Relaxed structures from a DFT study of one Cu atom on free-standing pristine hexagonal bilayer SiO2

They can include metastable forms and reference structures, such as a clean host or a free molecule. Learned potentials proposed many of the starting structures, and made any amorphous part.

A slab (CuO56Si28, net moment 1 μB), relaxed in r2SCAN+rVV10:
85
Lattice="13.1546 4.5569 0 -10.5236 9.1137 0 0 0 18" pbc="T T F"
O -1.328 2.296 6.028
O 1.303 2.261 6.028
O 3.934 2.297 6.029
O -5.245 4.557 6.029
O 0.018 4.557 6.029
O 5.279 4.557 6.029
O 10.542 4.557 6.028
O -6.588 6.82 6.029
O -1.327 6.819 6.029
O 3.935 6.819 6.029
O 9.196 6.819 6.029
O -3.957 6.852 6.029
O 1.304 6.852 6.029
O 6.566 6.852 6.029
O -7.875 9.114 6.028
O -2.612 9.114 6.029
O 2.648 9.114 6.029
O -3.959 11.375 6.029
O -1.328 11.41 6.029
O 1.303 11.375 6.029
O 3.934 11.41 6.028
Si 2.628 1.519 6.564
Si -0.002 3.038 6.564
Si 5.259 3.038 6.566
Si -5.263 6.076 6.566
Si -0.002 6.076 6.566
Si 5.26 6.076 6.566
Si 10.521 6.076 6.565
Si -7.895 7.595 6.564
Si -2.632 7.595 6.566
Si 2.629 7.595 6.566
Si 7.89 7.595 6.566
Si -2.633 10.633 6.566
Si 2.629 10.633 6.565
Si -0.003 12.152 6.565
O 2.628 1.519 8.176
O -0.002 3.038 8.176
O 5.259 3.039 8.177
O -5.264 6.076 8.177
O -0.003 6.075 8.177
O 5.259 6.075 8.177
O 10.521 6.076 8.177
O -7.897 7.596 8.176
O -2.633 7.595 8.177
O 2.629 7.595 8.177
O 7.891 7.596 8.177
O -2.633 10.633 8.177
O 2.63 10.634 8.177
O -0.003 12.153 8.177
Si 2.63 1.521 9.787
Si -0.003 3.041 9.787
Si 5.26 3.039 9.789
Si -5.263 6.076 9.789
Si -0.002 6.077 9.789
Si 5.259 6.076 9.789
Si 10.519 6.077 9.788
Si -7.893 7.594 9.787
Si -2.633 7.595 9.789
Si 2.629 7.594 9.789
Si 7.889 7.595 9.789
Si -2.635 10.632 9.789
Si 2.628 10.631 9.787
Si -0.005 12.151 9.788
O -1.326 2.292 10.325
O 1.306 2.268 10.325
O 3.937 2.292 10.325
O -5.253 4.557 10.325
O 0.011 4.558 10.325
O 5.272 4.557 10.326
O 10.532 4.557 10.325
O -6.585 6.825 10.324
O -3.954 6.845 10.325
O -1.323 6.825 10.325
O 1.307 6.847 10.325
O 3.938 6.825 10.325
O 6.569 6.846 10.325
O 9.199 6.825 10.325
O -7.879 9.114 10.325
O -2.621 9.114 10.325
O 2.642 9.114 10.325
O -3.957 11.38 10.325
O -1.326 11.404 10.325
O 1.304 11.378 10.324
O 3.938 11.403 10.325
Cu 0.006 0.001 11.972

A slab (CuO56Si28, net moment 1 μB), relaxed in r2SCAN+rVV10:
85
Lattice="13.1546 4.5569 0 -10.5236 9.1137 0 0 0 18" pbc="T T F"
O 1.305 2.298 5.747
O -1.327 2.275 5.764
O 3.936 2.274 5.763
O 6.567 2.298 5.755
O -0.032 4.565 5.763
O 5.23 4.565 5.756
O 10.494 4.564 5.756
O -3.957 6.832 5.757
O 1.305 6.831 5.756
O 6.566 6.832 5.758
O -6.588 6.854 5.756
O -1.327 6.855 5.755
O 3.935 6.855 5.758
O 9.197 6.854 5.756
O -7.923 9.122 5.764
O -2.662 9.122 5.757
O 2.6 9.121 5.758
O 7.862 9.121 5.757
O -1.326 11.389 5.757
O 1.305 11.411 5.757
O 3.935 11.389 5.756
Si 2.611 1.528 6.292
Si -0.015 3.044 6.292
Si 5.247 3.047 6.294
Si -5.279 6.083 6.294
Si -0.018 6.086 6.294
Si 5.244 6.084 6.295
Si 10.504 6.082 6.294
Si -7.91 7.6 6.295
Si -2.649 7.603 6.294
Si 2.613 7.602 6.294
Si 7.875 7.602 6.294
Si -2.648 10.641 6.294
Si 2.614 10.64 6.295
Si -0.017 12.159 6.294
O 2.593 1.54 7.907
O 0.004 3.034 7.906
O 5.249 3.048 7.905
O -5.28 6.084 7.905
O -0.019 6.089 7.905
O 5.244 6.083 7.906
O 10.502 6.081 7.906
O -7.91 7.598 7.906
O -2.648 7.603 7.905
O 2.611 7.601 7.906
O 7.877 7.602 7.906
O -2.649 10.641 7.905
O 2.615 10.64 7.906
O -0.017 12.16 7.905
Si 2.628 1.518 9.514
Si -0.032 3.053 9.514
Si 5.252 3.051 9.517
Si -5.278 6.082 9.518
Si -0.019 6.092 9.517
Si 5.244 6.085 9.518
Si 10.499 6.078 9.517
Si -7.91 7.594 9.517
Si -2.65 7.604 9.517
Si 2.613 7.602 9.518
Si 7.875 7.602 9.518
Si -2.647 10.64 9.517
Si 2.613 10.639 9.518
Si -0.016 12.157 9.518
O -1.312 2.242 10.045
O 3.958 2.246 10.045
O -0.069 4.568 10.044
O -7.958 9.118 10.046
O 1.323 2.329 10.071
O 6.587 2.33 10.053
O 5.199 4.567 10.054
O 10.458 4.561 10.054
O -3.941 6.803 10.052
O 1.321 6.803 10.053
O 6.581 6.806 10.052
O -6.571 6.881 10.054
O -1.311 6.887 10.053
O 3.951 6.883 10.052
O 9.211 6.88 10.054
O -2.699 9.122 10.052
O 2.566 9.121 10.052
O 7.832 9.121 10.052
O -1.307 11.356 10.052
O 1.322 11.44 10.052
O 3.952 11.357 10.054
Cu 1.37 2.416 12.253

A slab (CuO56Si28, net moment 1 μB), relaxed in r2SCAN+rVV10:
85
Lattice="13.1546 4.5569 0 -10.5236 9.1137 0 0 0 18" pbc="T T F"
O 3.933 2.287 6.846
O 0.011 4.55 6.846
O -6.59 6.812 6.846
O 9.192 6.812 6.847
O 2.643 9.104 6.847
O -1.331 11.398 6.847
O -1.334 2.292 6.852
O 1.305 2.263 6.851
O -5.25 4.549 6.853
O 5.275 4.549 6.852
O 10.527 4.549 6.851
O -3.96 6.842 6.852
O -1.33 6.813 6.852
O 1.301 6.843 6.853
O 3.931 6.811 6.852
O 6.562 6.844 6.852
O -7.874 9.106 6.852
O -2.62 9.106 6.852
O -3.961 11.369 6.853
O 1.298 11.362 6.852
O 3.936 11.392 6.851
Si 2.627 1.513 7.387
Si -0.006 3.032 7.387
Si 5.256 3.03 7.388
Si -5.268 6.069 7.388
Si -0.006 6.067 7.388
Si 5.256 6.068 7.389
Si 10.515 6.069 7.387
Si -7.896 7.586 7.387
Si -2.637 7.587 7.389
Si 2.625 7.587 7.388
Si 7.887 7.587 7.388
Si -2.636 10.625 7.388
Si 2.626 10.622 7.387
Si -0.007 12.142 7.387
O 2.645 1.523 9
O 5.253 3.029 9
O -0.006 3.053 9
O -5.27 6.07 9
O -0.006 6.065 9
O 5.256 6.068 9
O 10.497 6.078 9
O -7.879 7.575 9
O -2.637 7.587 9
O 2.626 7.589 9
O 7.889 7.585 9
O -2.634 10.625 9
O 2.625 10.603 9
O -0.024 12.132 9
Cu 2.62 13.652 9.001
Si 2.627 1.513 10.613
Si -0.006 3.032 10.613
Si 5.255 3.03 10.612
Si -5.268 6.068 10.612
Si -0.006 6.068 10.612
Si 5.256 6.068 10.611
Si 10.515 6.069 10.613
Si -7.896 7.586 10.613
Si -2.637 7.587 10.612
Si 2.626 7.587 10.612
Si 7.887 7.586 10.612
Si -2.637 10.625 10.612
Si 2.625 10.622 10.614
Si -0.008 12.142 10.614
O -1.321 2.268 11.149
O 1.318 2.286 11.148
O 6.577 2.28 11.147
O 5.246 4.549 11.148
O 10.5 4.548 11.149
O -3.946 6.817 11.148
O -1.315 6.838 11.148
O 1.315 6.818 11.147
O 3.946 6.836 11.148
O 6.576 6.819 11.148
O -7.901 9.106 11.148
O -2.649 9.106 11.148
O 7.876 9.106 11.147
O 1.311 11.386 11.149
O 3.95 11.369 11.149
O 3.947 2.262 11.154
O -0.017 4.55 11.154
O -6.576 6.836 11.154
O 9.206 6.836 11.154
O 2.615 9.104 11.153
O -1.317 11.374 11.153
